Relaxed structures: Sc2Rh3Sn2

In Sc2Rh3Sn2, a fraction x of the Rh atoms was replaced by Co. Every composition used one cell of 14 atoms with 6 of these sites, and the atoms and the lattice relaxed.

Sc2Rh3Sn2 (Cm), relaxed in r2SCAN:
{"group": "Cm", "cell": {"a": 7.782, "b": 4.494, "c": 7.728, "beta": 109.57}, "sites": [["Rh", "2a", 0.1278, 0, 0.3836], ["Rh", "2a", 0.375, 0.5, 0.6251], ["Rh", "2a", 0.3827, 0, 0.1478], ["Sc", "2a", 0.0092, 0.5, 0.5278], ["Sc", "2a", 0.4997, 0.5, 0.999], ["Sn", "2a", 0.2497, 0.5, 0.2487], ["Sn", "2a", 0.2561, 0, 0.7687]]}

Sc2Rh3Sn2 (Cm), relaxed in PBEsol:
{"group": "Cm", "cell": {"a": 7.739, "b": 4.469, "c": 7.671, "beta": 109.61}, "sites": [["Rh", "2a", 0.1171, 0.5, 0.8515], ["Rh", "2a", 0.1252, 0, 0.3754], ["Rh", "2a", 0.3722, 0.5, 0.6165], ["Sc", "2a", 0.0004, 0, 0.0011], ["Sc", "2a", 0.4905, 0, 0.4715], ["Sn", "2a", 0.2437, 0.5, 0.2307], ["Sn", "2a", 0.2508, 0, 0.7526]]}

Sc2Rh3Sn2 (Cm), relaxed in HSE06:
{"group": "Cm", "cell": {"a": 7.762, "b": 4.481, "c": 7.708, "beta": 109.55}, "sites": [["Rh", "2a", 0.1169, 0.5, 0.8511], ["Rh", "2a", 0.1255, 0, 0.3764], ["Rh", "2a", 0.3721, 0.5, 0.6165], ["Sc", "2a", 0.0004, 0, 0.0011], ["Sc", "2a", 0.4905, 0, 0.4715], ["Sn", "2a", 0.244, 0.5, 0.2311], ["Sn", "2a", 0.2504, 0, 0.7517]]}

Sc4CoRh5Sn4 (Pm), relaxed in HSE06:
{"group": "Pm", "cell": {"a": 7.653, "b": 4.455, "c": 7.719, "beta": 109.61}, "sites": [["Co", "1a", 0.6219, 0, 0.8743], ["Rh", "1a", 0.1501, 0, 0.3837], ["Rh", "1a", 0.3845, 0, 0.1268], ["Rh", "1b", 0.1479, 0.5, 0.8824], ["Rh", "1b", 0.3849, 0.5, 0.6295], ["Rh", "1b", 0.6235, 0.5, 0.3745], ["Sc", "1a", 0.5349, 0, 0.5163], ["Sc", "1a", 0.9907, 0, 0.9941], ["Sc", "1b", 0.5321, 0.5, 0.0066], ["Sc", "1b", 0.9961, 0.5, 0.5012], ["Sn", "1a", 0.2552, 0, 0.7518], ["Sn", "1a", 0.7677, 0, 0.2492], ["Sn", "1b", 0.2457, 0.5, 0.2488], ["Sn", "1b", 0.7661, 0.5, 0.7613]]}

Sc2Co2RhSn2 (Cm), relaxed in r2SCAN:
{"group": "Cm", "cell": {"a": 7.595, "b": 4.386, "c": 7.514, "beta": 109.65}, "sites": [["Co", "2a", 0.3741, 0.5, 0.6224], ["Co", "2a", 0.3837, 0, 0.1511], ["Rh", "2a", 0.1277, 0, 0.3832], ["Sc", "2a", 0.0117, 0.5, 0.5349], ["Sc", "2a", 0.4979, 0.5, 0.9938], ["Sn", "2a", 0.2478, 0.5, 0.2431], ["Sn", "2a", 0.2573, 0, 0.7721]]}

Sc2Co2RhSn2 (Cm), relaxed in PBEsol:
{"group": "Cm", "cell": {"a": 7.553, "b": 4.362, "c": 7.456, "beta": 109.7}, "sites": [["Co", "2a", 0.374, 0.5, 0.622], ["Co", "2a", 0.3837, 0, 0.151], ["Rh", "2a", 0.1278, 0, 0.3835], ["Sc", "2a", 0.0118, 0.5, 0.5353], ["Sc", "2a", 0.498, 0.5, 0.994], ["Sn", "2a", 0.2474, 0.5, 0.2421], ["Sn", "2a", 0.2576, 0, 0.7727]]}

Sc2Co2RhSn2 (Cm), relaxed in HSE06:
{"group": "Cm", "cell": {"a": 7.569, "b": 4.37, "c": 7.487, "beta": 109.64}, "sites": [["Co", "2a", 0.1154, 0.5, 0.8465], ["Co", "2a", 0.1264, 0, 0.3792], ["Rh", "2a", 0.3724, 0.5, 0.6172], ["Sc", "2a", 0.0024, 0, 0.007], ["Sc", "2a", 0.488, 0, 0.4641], ["Sn", "2a", 0.2427, 0.5, 0.2278], ["Sn", "2a", 0.2525, 0, 0.7577]]}

Sc4Co5RhSn4 (Pm), relaxed in PBEsol:
{"group": "Pm", "cell": {"a": 7.425, "b": 4.333, "c": 7.508, "beta": 109.69}, "sites": [["Co", "1a", 0.1512, 0, 0.3836], ["Co", "1a", 0.3828, 0, 0.1276], ["Co", "1a", 0.6218, 0, 0.8741], ["Co", "1b", 0.1506, 0.5, 0.8838], ["Co", "1b", 0.623, 0.5, 0.3739], ["Rh", "1b", 0.3835, 0.5, 0.6278], ["Sc", "1a", 0.5321, 0, 0.5079], ["Sc", "1a", 0.9977, 0, 0.0027], ["Sc", "1b", 0.5306, 0.5, 0.0126], ["Sc", "1b", 0.9949, 0.5, 0.4951], ["Sn", "1a", 0.244, 0, 0.7539], ["Sn", "1a", 0.7657, 0, 0.2547], ["Sn", "1b", 0.2497, 0.5, 0.2445], ["Sn", "1b", 0.7734, 0.5, 0.758]]}

Sc4Co5RhSn4 (Pm), relaxed in HSE06:
{"group": "Pm", "cell": {"a": 7.459, "b": 4.339, "c": 7.521, "beta": 109.63}, "sites": [["Co", "1a", 0.1544, 0, 0.3836], ["Co", "1a", 0.3826, 0, 0.1275], ["Co", "1a", 0.6192, 0, 0.8742], ["Co", "1b", 0.1544, 0.5, 0.886], ["Co", "1b", 0.6201, 0.5, 0.3721], ["Rh", "1b", 0.383, 0.5, 0.6278], ["Sc", "1a", 0.5335, 0, 0.5083], ["Sc", "1a", 0.9966, 0, 0.0028], ["Sc", "1b", 0.5321, 0.5, 0.0135], ["Sc", "1b", 0.9939, 0.5, 0.4942], ["Sn", "1a", 0.2427, 0, 0.7526], ["Sn", "1a", 0.7665, 0, 0.2554], ["Sn", "1b", 0.249, 0.5, 0.245], ["Sn", "1b", 0.7732, 0.5, 0.7575]]}

Sc2Co3Sn2 (Cm), relaxed in r2SCAN:
{"group": "Cm", "cell": {"a": 7.493, "b": 4.327, "c": 7.449, "beta": 109.58}, "sites": [["Co", "2a", 0.1159, 0.5, 0.8476], ["Co", "2a", 0.1261, 0, 0.3783], ["Co", "2a", 0.3724, 0.5, 0.6172], ["Sc", "2a", 0.0005, 0, 0.0016], ["Sc", "2a", 0.4907, 0, 0.4721], ["Sn", "2a", 0.2446, 0.5, 0.2338], ["Sn", "2a", 0.2496, 0, 0.7489]]}

Sc2Co3Sn2 (Cm), relaxed in PBEsol:
{"group": "Cm", "cell": {"a": 7.453, "b": 4.304, "c": 7.394, "beta": 109.6}, "sites": [["Co", "2a", 0.1276, 0, 0.383], ["Co", "2a", 0.3741, 0.5, 0.6225], ["Co", "2a", 0.3838, 0, 0.1513], ["Sc", "2a", 0.0092, 0.5, 0.5275], ["Sc", "2a", 0.4996, 0.5, 0.9989], ["Sn", "2a", 0.2503, 0.5, 0.2509], ["Sn", "2a", 0.2555, 0, 0.7665]]}

Sc2Co3Sn2 (Cm), relaxed in HSE06:
{"group": "Cm", "cell": {"a": 7.462, "b": 4.309, "c": 7.431, "beta": 109.55}, "sites": [["Co", "2a", 0.1276, 0, 0.3828], ["Co", "2a", 0.3729, 0.5, 0.6188], ["Co", "2a", 0.385, 0, 0.1552], ["Sc", "2a", 0.0099, 0.5, 0.5296], ["Sc", "2a", 0.4992, 0.5, 0.9976], ["Sn", "2a", 0.2497, 0.5, 0.2492], ["Sn", "2a", 0.2558, 0, 0.7673]]}
